Relaxed structures from a DFT study of these cases:
- an inhibitor layer of ethanol (bound by EtOH → C2H5O* + ½ H2) on bare Cu(111)
- a full inhibitor layer of ethanol (bound by EtOH → C2H5O* + ½ H2) on bare Cu(111)

They can include metastable forms and reference structures, such as a clean host or a free molecule. Learned potentials proposed many of the starting structures, and made any amorphous part.

A slab (Cu108), relaxed in r2SCAN+rVV10 with the first 54 atoms held:
108
Lattice="13.0813 0 0 -6.5407 11.3288 0 0 0 25" pbc="T T F"
Cu 2.907 0 6
Cu 7.267 0 6
Cu 11.628 0 6
Cu 0.727 1.259 6
Cu 5.087 1.259 6
Cu 9.448 1.259 6
Cu -1.454 2.518 6
Cu 2.907 2.518 6
Cu 7.267 2.518 6
Cu 0.727 3.776 6
Cu 5.087 3.776 6
Cu 9.448 3.776 6
Cu -1.454 5.035 6
Cu 2.907 5.035 6
Cu 7.267 5.035 6
Cu -3.634 6.294 6
Cu 0.727 6.294 6
Cu 5.087 6.294 6
Cu -1.454 7.553 6
Cu 2.907 7.553 6
Cu 7.267 7.553 6
Cu -3.634 8.811 6
Cu 0.727 8.811 6
Cu 5.087 8.811 6
Cu -5.814 10.07 6
Cu -1.453 10.07 6
Cu 2.907 10.07 6
Cu 1.454 0 8.056
Cu 5.814 0 8.056
Cu 10.174 0 8.056
Cu -0.727 1.259 8.056
Cu 3.634 1.259 8.056
Cu 7.994 1.259 8.056
Cu 1.454 2.518 8.056
Cu 5.814 2.518 8.056
Cu 10.174 2.518 8.056
Cu -0.727 3.776 8.056
Cu 3.634 3.776 8.056
Cu 7.994 3.776 8.056
Cu -2.907 5.035 8.056
Cu 1.454 5.035 8.056
Cu 5.814 5.035 8.056
Cu -0.727 6.294 8.056
Cu 3.634 6.294 8.056
Cu 7.994 6.294 8.056
Cu -2.907 7.553 8.056
Cu 1.454 7.553 8.056
Cu 5.814 7.553 8.056
Cu -5.087 8.811 8.056
Cu -0.727 8.811 8.056
Cu 3.634 8.811 8.056
Cu -2.907 10.07 8.056
Cu 1.454 10.07 8.056
Cu 5.814 10.07 8.056
Cu 2.173 1.246 10.1
Cu 6.533 1.246 10.1
Cu 10.894 1.245 10.1
Cu -0.008 2.504 10.099
Cu 4.353 2.505 10.1
Cu 8.713 2.504 10.1
Cu 2.173 3.763 10.1
Cu 6.533 3.763 10.1
Cu 10.893 3.763 10.1
Cu -0.008 5.022 10.1
Cu 4.353 5.022 10.1
Cu 8.713 5.022 10.1
Cu -2.188 6.28 10.1
Cu 2.172 6.281 10.1
Cu 6.533 6.281 10.1
Cu -0.008 7.539 10.1
Cu 4.353 7.539 10.1
Cu 8.713 7.539 10.1
Cu -2.188 8.798 10.1
Cu 2.173 8.798 10.1
Cu 6.533 8.798 10.1
Cu -4.368 10.057 10.1
Cu -0.008 10.057 10.1
Cu 4.353 10.057 10.1
Cu -2.188 11.316 10.1
Cu 2.173 11.316 10.1
Cu 6.533 11.316 10.099
Cu 0.715 1.239 12.138
Cu 5.075 1.239 12.138
Cu 9.436 1.239 12.138
Cu 2.895 2.498 12.138
Cu 7.256 2.498 12.138
Cu 11.616 2.498 12.138
Cu 0.715 3.756 12.138
Cu 5.076 3.756 12.138
Cu 9.436 3.756 12.138
Cu -1.465 5.015 12.138
Cu 2.895 5.015 12.138
Cu 7.256 5.015 12.138
Cu 0.715 6.273 12.138
Cu 5.076 6.274 12.138
Cu 9.436 6.274 12.138
Cu -1.465 7.532 12.138
Cu 2.895 7.532 12.138
Cu 7.256 7.532 12.138
Cu -3.645 8.791 12.138
Cu 0.715 8.791 12.138
Cu 5.076 8.791 12.138
Cu -1.465 10.05 12.138
Cu 2.896 10.05 12.138
Cu 7.256 10.05 12.138
Cu -3.645 11.309 12.138
Cu 0.715 11.309 12.138
Cu 5.076 11.309 12.138

A slab (C12Cu108H30O6), relaxed in r2SCAN+rVV10 with the first 54 atoms held:
156
Lattice="13.0813 0 0 -6.5407 11.3288 0 0 0 25" pbc="T T F"
Cu 2.907 0 6
Cu 7.267 0 6
Cu 11.628 0 6
Cu 0.727 1.259 6
Cu 5.087 1.259 6
Cu 9.448 1.259 6
Cu -1.454 2.518 6
Cu 2.907 2.518 6
Cu 7.267 2.518 6
Cu 0.727 3.776 6
Cu 5.087 3.776 6
Cu 9.448 3.776 6
Cu -1.454 5.035 6
Cu 2.907 5.035 6
Cu 7.267 5.035 6
Cu -3.634 6.294 6
Cu 0.727 6.294 6
Cu 5.087 6.294 6
Cu -1.454 7.553 6
Cu 2.907 7.553 6
Cu 7.267 7.553 6
Cu -3.634 8.811 6
Cu 0.727 8.811 6
Cu 5.087 8.811 6
Cu -5.814 10.07 6
Cu -1.453 10.07 6
Cu 2.907 10.07 6
Cu 1.454 0 8.056
Cu 5.814 0 8.056
Cu 10.174 0 8.056
Cu -0.727 1.259 8.056
Cu 3.634 1.259 8.056
Cu 7.994 1.259 8.056
Cu 1.454 2.518 8.056
Cu 5.814 2.518 8.056
Cu 10.174 2.518 8.056
Cu -0.727 3.776 8.056
Cu 3.634 3.776 8.056
Cu 7.994 3.776 8.056
Cu -2.907 5.035 8.056
Cu 1.454 5.035 8.056
Cu 5.814 5.035 8.056
Cu -0.727 6.294 8.056
Cu 3.634 6.294 8.056
Cu 7.994 6.294 8.056
Cu -2.907 7.553 8.056
Cu 1.454 7.553 8.056
Cu 5.814 7.553 8.056
Cu -5.087 8.811 8.056
Cu -0.727 8.811 8.056
Cu 3.634 8.811 8.056
Cu -2.907 10.07 8.056
Cu 1.454 10.07 8.056
Cu 5.814 10.07 8.056
Cu 8.726 0.003 10.1
Cu 2.18 1.248 10.088
Cu 6.514 1.241 10.098
Cu 10.894 1.24 10.131
Cu -0.022 2.528 10.131
Cu 4.347 2.493 10.088
Cu 8.725 2.504 10.089
Cu 2.178 3.76 10.128
Cu 6.546 3.779 10.098
Cu 10.887 3.757 10.086
Cu 0.001 5.026 10.087
Cu 4.333 5.019 10.097
Cu 8.714 5.016 10.13
Cu -2.202 6.304 10.13
Cu 2.167 6.272 10.089
Cu 6.543 6.28 10.088
Cu -0.001 7.537 10.131
Cu 8.706 7.534 10.085
Cu 4.364 7.556 10.099
Cu -2.179 8.8 10.084
Cu 2.153 8.796 10.1
Cu 6.531 8.792 10.128
Cu -0.012 10.046 10.09
Cu -4.381 10.081 10.13
Cu 4.362 10.058 10.091
Cu -2.183 11.311 10.129
Cu 6.525 11.31 10.083
Cu 11.601 0.011 12.13
Cu 0.711 1.25 12.066
Cu 2.892 2.533 12.128
Cu 7.242 2.497 12.088
Cu 5.089 3.77 12.088
Cu 9.419 3.789 12.13
Cu -1.47 5.026 12.065
Cu 0.711 6.31 12.131
Cu 5.063 6.275 12.09
Cu 2.907 7.548 12.097
Cu 7.238 7.562 12.126
Cu -3.648 8.803 12.065
Cu -1.471 10.084 12.126
Cu 2.882 10.053 12.098
Cu 0.728 11.324 12.095
Cu 9.386 1.177 12.187
Cu 5.159 1.255 12.187
Cu -1.413 2.507 12.192
Cu 0.688 3.714 12.18
Cu 2.985 5.036 12.184
Cu 7.205 4.953 12.184
Cu -3.595 6.284 12.19
Cu -1.492 7.489 12.179
Cu 5.018 8.727 12.187
Cu 0.804 8.815 12.196
Cu -5.772 10.056 12.18
Cu -3.674 11.268 12.186
O 3.626 1.268 13.506
O 10.116 2.507 13.508
O 1.458 5.034 13.494
O 7.936 6.284 13.507
O -0.736 8.811 13.497
O 5.771 10.048 13.495
C 3.618 1.419 14.92
C 9.976 2.569 14.922
H 7.944 3.268 14.86
H 4.217 3.485 14.872
C 1.398 5.105 14.911
C 7.813 6.378 14.92
H 5.69 6.747 14.886
C -0.821 8.914 14.912
H -2.934 9.319 14.912
C 5.744 10.14 14.912
H -0.087 0.843 14.956
H 8.1 1.512 15.004
H 5.558 2.344 15.039
H -0.621 5.851 14.951
H -0.487 4.092 15.065
H 6.128 5.046 15.076
H -2.521 7.61 15.088
H -5.355 10.949 15.083
H 2.587 1.613 15.243
H 1.876 6.04 15.232
H 8.098 7.393 15.227
H -0.508 9.923 15.208
H 4.717 10.367 15.227
C 4.529 2.548 15.346
C 8.523 2.466 15.33
H 10.402 3.518 15.27
H 1.977 4.271 15.328
H 6.013 9.161 15.331
H 3.939 0.473 15.374
H 10.561 1.754 15.367
C -0.036 5.035 15.386
H 8.525 5.679 15.38
C 6.401 6.064 15.364
H -0.112 8.203 15.356
C -2.229 8.623 15.379
C -6.373 11.201 15.394
H 8.415 2.549 16.415
H 4.505 2.682 16.431
H 6.304 6.161 16.449
H -0.094 5.102 16.476
H -2.313 8.715 16.466
H -6.396 11.29 16.484
